Relaxed point defects in SrCu2GeSe4 (Ama2)

Each is one defect in a periodic cell, named by the atoms that it adds and removes. Nearby atoms may have rearranged, and its site needn't be the most stable one. Unless it was free, the lattice is the bulk crystal's, which may come from another functional.

Cu in place of one Sr atom (Cu13Ge6Se24Sr5, charge -1), relaxed in r2SCAN:
48
Lattice="-10.7618 0 0 0 -10.8174 0 0 -5.4087 9.8542" pbc="T T T"
Cu -1.332 -7.781 0.612
Cu -3.998 -7.65 0.584
Cu -9.366 -2.912 0.61
Ge -8.128 -6.963 0.672
Ge -2.683 -3.827 0.669
Cu -6.782 -2.961 0.671
Cu -1.95 -0.71 0.668
Se -2.759 -9.553 1.598
Se -9.928 -8.177 1.6
Se -6.209 -8.07 1.587
Se -4.552 -2.648 1.608
Se -0.837 -2.564 1.559
Se -8.067 -1.069 1.576
Se -2.663 -5.965 1.729
Se -8.1 -4.786 1.679
Sr -10.712 -5.475 3.34
Sr -5.4 -5.398 3.321
Ge -8.029 -12.42 3.883
Cu -9.327 -8.464 3.916
Cu -6.758 -8.461 3.921
Cu -3.972 -2.42 3.929
Cu -1.367 -2.418 3.898
Ge -2.697 -9.261 3.968
Se -4.555 -8.085 4.912
Se -0.803 -8.122 4.888
Se -8.053 -6.558 4.891
Se -2.644 -4.283 4.925
Se -9.898 -2.753 4.875
Se -6.192 -2.752 4.917
Se -2.694 -11.418 4.973
Se -8.029 -10.283 4.96
Sr -10.703 -10.842 6.529
Sr -5.39 -10.825 6.627
Cu -9.369 -13.88 7.244
Cu -3.96 -7.798 7.23
Cu -1.321 -7.834 7.226
Ge -2.612 -14.619 7.264
Cu -6.791 -13.976 7.256
Ge -8.1 -6.98 7.254
Se -0.806 -13.383 8.148
Se -9.882 -8.275 8.137
Se -4.552 -13.514 8.158
Se -8.025 -11.976 8.17
Se -2.684 -9.672 8.192
Se -6.194 -8.125 8.18
Se -2.61 -6.002 8.239
Se -8.141 -4.869 8.325
Sr -5.426 -16.186 9.823

Cu in place of one Ge atom (Cu13Ge5Se24Sr6, charge -3), relaxed in r2SCAN:
48
Lattice="-10.7618 0 0 0 -10.8174 0 0 -5.4087 9.8542" pbc="T T T"
Sr -10.715 -10.71 0.112
Sr -5.426 -10.708 0.125
Cu -8.101 -6.981 0.562
Cu -3.981 -7.813 0.726
Cu -1.396 -7.811 0.72
Ge -2.697 -3.812 0.671
Cu -9.372 -3.021 0.718
Cu -6.788 -3.021 0.709
Se -9.943 -8.167 1.584
Se -6.21 -8.146 1.556
Se -4.563 -2.64 1.61
Se -0.836 -2.621 1.608
Se -8.064 -1.044 1.586
Se -2.689 -9.74 1.678
Se -2.687 -5.961 1.721
Se -8.082 -4.796 1.667
Sr -10.609 -5.514 3.1
Sr -5.541 -5.506 3.087
Cu -6.766 -8.529 3.835
Ge -8.077 -12.429 3.916
Cu -9.373 -8.525 3.866
Cu -3.974 -2.425 3.938
Cu -1.396 -2.419 3.946
Ge -2.701 -9.264 4.003
Se -8.071 -10.268 4.94
Se -4.58 -8.105 4.93
Se -0.82 -8.1 4.927
Se -8.068 -6.602 4.852
Se -2.68 -4.318 4.9
Se -9.939 -2.799 4.869
Se -6.203 -2.789 4.857
Se -2.694 -11.422 5.05
Sr -10.635 -10.83 6.66
Sr -5.508 -10.825 6.662
Ge -2.697 -14.637 7.229
Cu -9.358 -13.775 7.234
Cu -6.788 -13.778 7.215
Cu -3.981 -7.758 7.231
Cu -1.397 -7.757 7.233
Ge -8.081 -6.978 7.212
Se -8.066 -11.898 8.091
Se -4.564 -13.494 8.205
Se -0.834 -13.479 8.199
Se -2.692 -9.668 8.196
Se -9.94 -8.125 8.208
Se -6.21 -8.105 8.203
Se -8.077 -4.822 8.234
Se -2.69 -5.955 8.32

Cu in place of one Ge atom (Cu13Ge5Se24Sr6, charge -2, atomic moments summing to 0.8 μB), relaxed in r2SCAN:
48
Lattice="-10.7618 0 0 0 -10.8174 0 0 -5.4087 9.8542" pbc="T T T"
Sr -10.717 -10.711 0.109
Sr -5.403 -10.724 0.107
Cu -8.088 -7.011 0.519
Cu -3.985 -7.808 0.726
Cu -1.393 -7.809 0.738
Ge -2.703 -3.817 0.673
Cu -6.783 -3.063 0.679
Cu -9.378 -3.041 0.684
Se -9.934 -8.097 1.61
Se -6.211 -8.148 1.56
Se -8.117 -4.848 1.591
Se -4.57 -2.653 1.62
Se -0.842 -2.631 1.608
Se -8.069 -1.117 1.584
Se -2.668 -9.724 1.669
Se -2.705 -5.962 1.725
Sr -5.52 -5.5 3.136
Sr -10.675 -5.484 3.185
Cu -6.765 -8.527 3.837
Ge -8.079 -12.432 3.929
Cu -9.375 -8.52 3.877
Cu -1.398 -2.425 3.946
Ge -2.693 -9.262 3.996
Cu -3.984 -2.436 3.953
Se -8.068 -10.27 4.931
Se -4.572 -8.103 4.916
Se -0.822 -8.099 4.927
Se -8.075 -6.609 4.86
Se -2.683 -4.315 4.911
Se -9.936 -2.787 4.889
Se -6.22 -2.8 4.867
Se -2.692 -11.423 5.03
Sr -10.667 -10.813 6.648
Sr -5.462 -10.811 6.633
Ge -2.689 -14.634 7.236
Cu -6.778 -13.779 7.23
Cu -3.977 -7.75 7.22
Cu -1.399 -7.748 7.23
Ge -8.078 -6.968 7.216
Cu -9.358 -13.777 7.252
Se -8.046 -11.871 8.071
Se -4.552 -13.487 8.205
Se -0.833 -13.472 8.214
Se -2.691 -9.653 8.198
Se -9.943 -8.106 8.197
Se -6.206 -8.098 8.193
Se -8.071 -4.818 8.247
Se -2.684 -5.95 8.318

Ge in place of one Se atom (Cu12Ge7Se23Sr6, charge -2), loosely relaxed in r2SCAN:
48
Lattice="-10.7618 0 0 0 -10.8174 0 0 -5.4087 9.8542" pbc="T T T"
Sr -10.683 -10.785 0.121
Sr -5.452 -10.785 0.126
Ge -8.079 -7.256 0.373
Cu -6.787 -3.148 0.643
Cu -4.064 -7.803 0.738
Cu -1.311 -7.802 0.735
Ge -2.696 -3.854 0.671
Cu -9.358 -3.145 0.65
Se -8.075 -5.013 1.534
Se -2.685 -9.67 1.634
Se -4.573 -2.711 1.588
Se -0.821 -2.701 1.58
Se -8.071 -1.234 1.595
Se -2.691 -6 1.713
Se -9.898 -8.268 1.794
Se -6.246 -8.259 1.783
Sr -10.659 -5.493 3.201
Sr -5.486 -5.494 3.194
Cu -3.992 -2.44 3.916
Cu -1.384 -2.44 3.911
Ge -8.076 -12.442 3.989
Ge -2.695 -9.183 3.961
Cu -9.395 -8.626 4.18
Cu -6.728 -8.625 4.172
Se -9.949 -2.943 4.813
Se -6.196 -2.943 4.794
Se -2.691 -11.401 4.899
Se -0.864 -7.989 4.931
Se -8.069 -6.571 4.868
Se -4.52 -7.99 4.95
Se -2.686 -4.262 4.963
Ge -8.062 -10.339 5.089
Sr -5.253 -10.735 6.548
Sr -0.122 -10.742 6.522
Cu -9.352 -13.732 7.136
Cu -6.784 -13.725 7.114
Ge -8.081 -6.857 7.222
Ge -2.693 -14.548 7.288
Cu -3.973 -7.65 7.26
Cu -1.397 -7.657 7.252
Se -8.066 -11.537 7.387
Se -4.598 -13.408 8.242
Se -0.79 -13.396 8.233
Se -2.69 -9.59 8.178
Se -9.938 -8.037 8.182
Se -6.208 -8.013 8.18
Se -8.072 -4.687 8.266
Se -2.687 -5.874 8.366

Ge in place of one Se atom (Cu12Ge7Se23Sr6, charge -1, atomic moments summing to 0.7 μB), loosely relaxed in r2SCAN:
48
Lattice="-10.7618 0 0 0 -10.8174 0 0 -5.4087 9.8542" pbc="T T T"
Sr -10.697 -10.791 0.112
Sr -5.438 -10.789 0.116
Ge -8.087 -7.228 0.371
Cu -9.359 -3.14 0.632
Cu -6.784 -3.146 0.63
Cu -4.064 -7.802 0.742
Cu -1.309 -7.8 0.743
Ge -2.691 -3.854 0.684
Se -8.079 -4.997 1.532
Se -2.686 -9.679 1.616
Se -4.572 -2.708 1.583
Se -0.815 -2.697 1.579
Se -8.068 -1.23 1.59
Se -2.69 -6.003 1.715
Se -9.892 -8.254 1.781
Se -6.255 -8.237 1.764
Sr -10.673 -5.461 3.201
Sr -5.472 -5.466 3.189
Ge -2.697 -9.237 3.938
Cu -3.988 -2.441 3.906
Cu -1.386 -2.442 3.905
Ge -8.07 -12.475 3.96
Cu -6.782 -8.577 4.149
Cu -9.359 -8.585 4.161
Se -9.953 -2.887 4.831
Se -6.189 -2.895 4.81
Se -2.688 -11.422 4.91
Se -4.544 -8.051 4.932
Se -0.85 -8.044 4.923
Se -8.072 -6.512 4.871
Se -2.685 -4.269 4.95
Ge -8.068 -10.35 5.096
Sr -5.191 -10.755 6.643
Sr -0.175 -10.766 6.626
Cu -6.789 -13.732 7.136
Cu -9.348 -13.739 7.16
Cu -3.978 -7.666 7.249
Cu -1.393 -7.666 7.245
Ge -8.079 -6.85 7.224
Ge -2.693 -14.564 7.274
Se -8.056 -11.518 7.379
Se -4.595 -13.431 8.247
Se -0.795 -13.415 8.243
Se -2.684 -9.59 8.191
Se -9.935 -8.038 8.165
Se -6.211 -8.017 8.165
Se -2.688 -5.893 8.335
Se -8.074 -4.692 8.28

Ge in place of one Cu atom (Cu11Ge7Se24Sr6, charge +3), loosely relaxed in r2SCAN:
48
Lattice="-10.7618 0 0 0 -10.8174 0 0 -5.4087 9.8542" pbc="T T T"
Sr -5.361 -0.043 0.019
Cu -1.503 -7.703 0.539
Ge -8.033 -6.939 0.636
Cu -4.045 -7.762 0.681
Ge -2.707 -3.799 0.656
Cu -9.367 -3.063 0.685
Cu -6.772 -3.068 0.675
Se -10.04 -8.065 1.515
Se -2.697 -9.651 1.578
Se -6.263 -8.191 1.612
Se -4.569 -2.671 1.626
Se -0.836 -2.641 1.586
Se -8.081 -1.128 1.583
Se -2.717 -5.962 1.684
Se -8.08 -4.848 1.735
Sr -5.348 -5.343 3.31
Sr -0.08 -5.225 3.267
Ge -8.084 -12.455 3.894
Ge -2.727 -9.251 3.891
Ge -9.336 -8.503 3.887
Cu -6.71 -8.49 3.948
Cu -3.98 -2.333 3.93
Cu -1.402 -2.307 3.891
Se -6.195 -13.478 4.912
Se -4.528 -8.029 4.876
Se -0.849 -7.956 4.866
Se -8.141 -6.575 4.89
Se -2.684 -4.191 4.9
Se -9.957 -2.693 4.902
Se -2.654 -11.353 4.974
Se -8.023 -10.293 5.064
Sr -5.256 -10.841 6.712
Sr -0.053 -10.894 6.752
Ge -2.699 -14.671 7.239
Cu -9.304 -13.915 7.182
Cu -6.739 -13.922 7.235
Cu -3.966 -7.786 7.188
Cu -1.351 -7.769 7.223
Ge -8.073 -7.076 7.299
Se -0.769 -13.574 8.183
Se -4.555 -13.517 8.21
Se -8.053 -12.004 8.153
Se -2.663 -9.65 8.182
Se -9.932 -8.226 8.2
Se -6.182 -8.185 8.192
Se -2.691 -6.005 8.243
Se -8.065 -4.901 8.253
Sr -0.022 -5.476 9.837

Ge in place of one Cu atom (Cu11Ge7Se24Sr6, charge +1), loosely relaxed in r2SCAN:
48
Lattice="-10.7618 0 0 0 -10.8174 0 0 -5.4087 9.8542" pbc="T T T"
Sr -0.013 -10.75 0.023
Sr -5.378 -0.024 0.004
Cu -1.623 -7.67 0.471
Ge -8.061 -6.901 0.635
Cu -4.119 -7.771 0.678
Ge -2.714 -3.763 0.679
Cu -9.353 -2.984 0.704
Cu -6.766 -2.984 0.683
Se -10.115 -7.819 1.398
Se -2.695 -9.608 1.605
Se -6.304 -8.201 1.623
Se -4.561 -2.604 1.64
Se -0.83 -2.604 1.6
Se -2.765 -5.926 1.686
Se -8.034 -4.787 1.723
Se -8.093 -1.063 1.668
Sr -5.375 -5.43 3.302
Sr -0.038 -5.279 3.266
Ge -9.37 -8.875 3.687
Ge -2.724 -9.202 3.936
Cu -1.384 -2.329 3.914
Ge -7.978 -12.437 4
Cu -6.763 -8.577 3.963
Cu -3.98 -2.344 3.973
Se -8.217 -6.735 4.819
Se -9.909 -13.499 4.913
Se -4.574 -8.055 4.916
Se -0.881 -7.951 4.857
Se -2.676 -4.244 4.866
Se -6.171 -2.88 4.886
Se -2.643 -11.348 4.976
Se -7.717 -10.413 5.251
Sr -10.723 -10.838 6.647
Sr -5.168 -10.899 6.806
Ge -2.689 -14.681 7.194
Cu -9.353 -13.879 7.243
Cu -6.774 -13.937 7.194
Cu -3.977 -7.759 7.23
Cu -1.358 -7.753 7.194
Ge -8.109 -7.088 7.226
Se -0.847 -13.483 8.114
Se -4.58 -13.599 8.2
Se -7.972 -11.989 8.161
Se -2.64 -9.623 8.203
Se -9.948 -8.199 8.218
Se -6.2 -8.151 8.191
Se -8.09 -4.912 8.211
Se -2.653 -5.984 8.261

Ge in place of one Cu atom (Cu11Ge7Se24Sr6, charge +2, atomic moments summing to 0.8 μB), relaxed in r2SCAN:
48
Lattice="-10.7618 0 0 0 -10.8174 0 0 -5.4087 9.8542" pbc="T T T"
Sr -0.02 -10.803 0.015
Sr -5.377 -0.039 0.024
Cu -1.59 -7.637 0.454
Ge -8.075 -6.915 0.618
Cu -4.086 -7.763 0.683
Ge -2.714 -3.781 0.673
Cu -9.36 -3.013 0.704
Cu -6.776 -3.031 0.677
Se -10.12 -7.894 1.393
Se -2.695 -9.614 1.599
Se -6.307 -8.195 1.605
Se -4.573 -2.645 1.641
Se -0.835 -2.625 1.594
Se -8.085 -1.097 1.648
Se -2.753 -5.942 1.697
Se -8.059 -4.818 1.727
Sr -5.38 -5.403 3.318
Sr -0.048 -5.275 3.273
Ge -9.339 -8.762 3.757
Ge -2.722 -9.208 3.924
Cu -1.397 -2.318 3.899
Ge -8.007 -12.431 3.975
Cu -6.725 -8.557 3.957
Cu -3.977 -2.337 3.955
Se -8.174 -6.683 4.844
Se -9.929 -13.503 4.899
Se -4.556 -8.043 4.903
Se -0.875 -7.953 4.869
Se -2.678 -4.226 4.876
Se -6.17 -2.806 4.908
Se -2.645 -11.346 4.97
Se -7.784 -10.385 5.218
Sr -10.748 -10.843 6.686
Sr -5.195 -10.872 6.774
Ge -2.702 -14.687 7.205
Cu -9.316 -13.884 7.201
Cu -6.759 -13.944 7.222
Cu -3.977 -7.767 7.215
Cu -1.358 -7.756 7.208
Ge -8.091 -7.071 7.249
Se -0.816 -13.532 8.114
Se -8.001 -11.982 8.148
Se -4.572 -13.565 8.21
Se -2.646 -9.63 8.199
Se -9.941 -8.191 8.216
Se -6.194 -8.158 8.194
Se -8.086 -4.903 8.242
Se -2.675 -5.993 8.26

One Cu vacancy (Cu31Ge16Se64Sr16, charge -1), relaxed in r2SCAN:
127
Lattice="10.7618 -10.8174 0 -10.7618 -10.8174 0 10.7618 0 -13.1389" pbc="T T T"
Sr 0.007 -10.77 -13.064
Sr 5.364 -10.814 -13.095
Sr 10.754 -10.823 -13.107
Sr 16.152 -10.815 -13.107
Cu 9.406 -18.581 -12.485
Ge 13.394 -17.82 -12.488
Ge 8.076 -14.647 -12.467
Cu 3.977 -13.863 -12.49
Cu 12.159 -13.875 -12.496
Cu 14.741 -13.872 -12.497
Cu 6.736 -7.776 -12.472
Cu 9.338 -7.77 -12.501
Cu 17.559 -7.769 -12.509
Ge 13.451 -6.991 -12.476
Ge 8.071 -3.824 -12.47
Cu 12.153 -3.035 -12.493
Se 11.576 -18.927 -11.486
Se 6.204 -13.491 -11.534
Se 9.947 -13.501 -11.525
Se 16.963 -13.49 -11.533
Se 2.699 -11.98 -11.508
Se 13.454 -11.97 -11.531
Se 8.066 -9.662 -11.526
Se 18.825 -9.646 -11.51
Se 4.511 -8.147 -11.527
Se 11.575 -8.136 -11.536
Se 15.322 -8.142 -11.535
Se 9.938 -2.666 -11.525
Se 8.08 -16.795 -11.432
Se 13.454 -15.666 -11.449
Se 8.057 -5.974 -11.434
Se 13.447 -4.844 -11.434
Sr 10.822 -16.335 -9.774
Sr 5.39 -16.239 -9.833
Sr 5.359 -5.425 -9.797
Sr 10.755 -5.399 -9.823
Ge 8.086 -20.032 -9.164
Cu 6.786 -13.196 -9.215
Cu 9.38 -13.204 -9.203
Ge 13.453 -12.404 -9.193
Ge 8.066 -9.236 -9.186
Cu 12.153 -8.453 -9.217
Cu 14.733 -8.459 -9.214
Cu 3.89 -8.443 -9.207
Cu 6.781 -2.363 -9.219
Cu 9.373 -2.353 -9.198
Ge 2.729 -12.363 -9.149
Se 2.682 -17.376 -8.251
Se 0.84 -13.545 -8.256
Se -0.767 -8.175 -8.267
Se 6.185 -8.105 -8.26
Se 6.186 -18.903 -8.245
Se 8.088 -15.088 -8.242
Se 4.573 -13.599 -8.246
Se 11.595 -13.571 -8.247
Se -2.702 -11.382 -8.152
Se 8.081 -11.395 -8.161
Se 13.442 -10.255 -8.152
Se 9.939 -8.082 -8.246
Se 2.764 -6.543 -8.24
Se 8.077 -4.25 -8.24
Se 4.563 -2.723 -8.239
Se 2.717 -10.241 -8.141
Sr 0.026 -10.796 -6.585
Sr 5.372 -10.828 -6.56
Sr -5.377 -10.817 -6.543
Sr 10.759 -10.823 -6.541
Cu -1.416 -7.778 -5.999
Cu 6.766 -18.592 -5.926
Ge 2.686 -17.807 -5.911
Ge 8.072 -14.651 -5.905
Cu 1.395 -13.858 -5.936
Cu 3.982 -13.87 -5.924
Cu 12.157 -13.863 -5.925
Cu 6.779 -7.778 -5.946
Cu 9.355 -7.77 -5.925
Ge 2.712 -6.968 -5.936
Ge 8.078 -3.817 -5.904
Cu 3.975 -3.047 -5.919
Se 4.549 -18.965 -4.959
Se -0.819 -13.476 -4.962
Se 6.206 -13.493 -4.96
Se 9.938 -13.49 -4.959
Se 2.697 -11.969 -4.963
Se 13.45 -11.961 -4.955
Se -2.69 -9.659 -4.964
Se 8.068 -9.671 -4.968
Se 0.825 -8.106 -4.977
Se 4.561 -8.135 -4.963
Se 11.579 -8.144 -4.966
Se 6.203 -2.673 -4.961
Se 8.075 -16.802 -4.873
Se 2.684 -15.66 -4.869
Se 8.07 -5.971 -4.873
Se 2.69 -4.836 -4.847
Sr -0.003 -16.223 -3.253
Sr 5.384 -16.229 -3.256
Sr 0 -5.406 -3.259
Sr 5.382 -5.412 -3.256
Cu 1.399 -8.45 -2.662
Cu 1.384 -19.267 -2.641
Cu 3.969 -19.27 -2.639
Cu -3.988 -13.182 -2.643
Cu -1.404 -13.171 -2.641
Cu 6.778 -13.174 -2.642
Cu 9.36 -13.171 -2.638
Ge 2.687 -12.397 -2.624
Ge -2.699 -9.229 -2.627
Ge 8.073 -9.232 -2.633
Cu 3.972 -8.456 -2.646
Ge 2.688 -1.578 -2.616
Se -0.832 -18.892 -1.683
Se 2.686 -17.368 -1.692
Se -2.69 -15.067 -1.669
Se -6.206 -13.553 -1.674
Se 4.557 -13.55 -1.678
Se 0.818 -13.55 -1.676
Se -4.568 -8.083 -1.668
Se -0.824 -8.087 -1.678
Se 6.2 -8.088 -1.684
Se 2.686 -6.559 -1.676
Se -2.69 -4.251 -1.669
Se 0.817 -2.724 -1.674
Se -2.7 -11.378 -1.584
Se 8.076 -11.375 -1.583
Se 2.686 -10.252 -1.579
Se -8.081 -10.247 -1.577
